Relaxed crystal structures

Al2TeS2 (I41md), relaxed in HSE06:
{"group": "I4_1md", "cell": {"a": 7.109, "c": 10.191}, "sites": [["Al", "8b", 0, 0.2177, 0], ["Te", "4a", 0, 0, 0.5942], ["S", "8b", 0, 0.2619, 0.2217]]}

Al2TeS2 (Cc), relaxed in HSE06:
{"group": "Cc", "cell": {"a": 11.889, "b": 7.1, "c": 7.012, "beta": 120.87}, "sites": [["Al", "4a", 0, 0.0724, 0], ["Al", "4a", 0.3391, 0.078, 0.0223], ["S", "4a", 0.1307, 0.0486, 0.3777], ["S", "4a", 0.4508, 0.1094, 0.4031], ["Te", "4a", 0.7913, 0.1178, 0.3048]]}
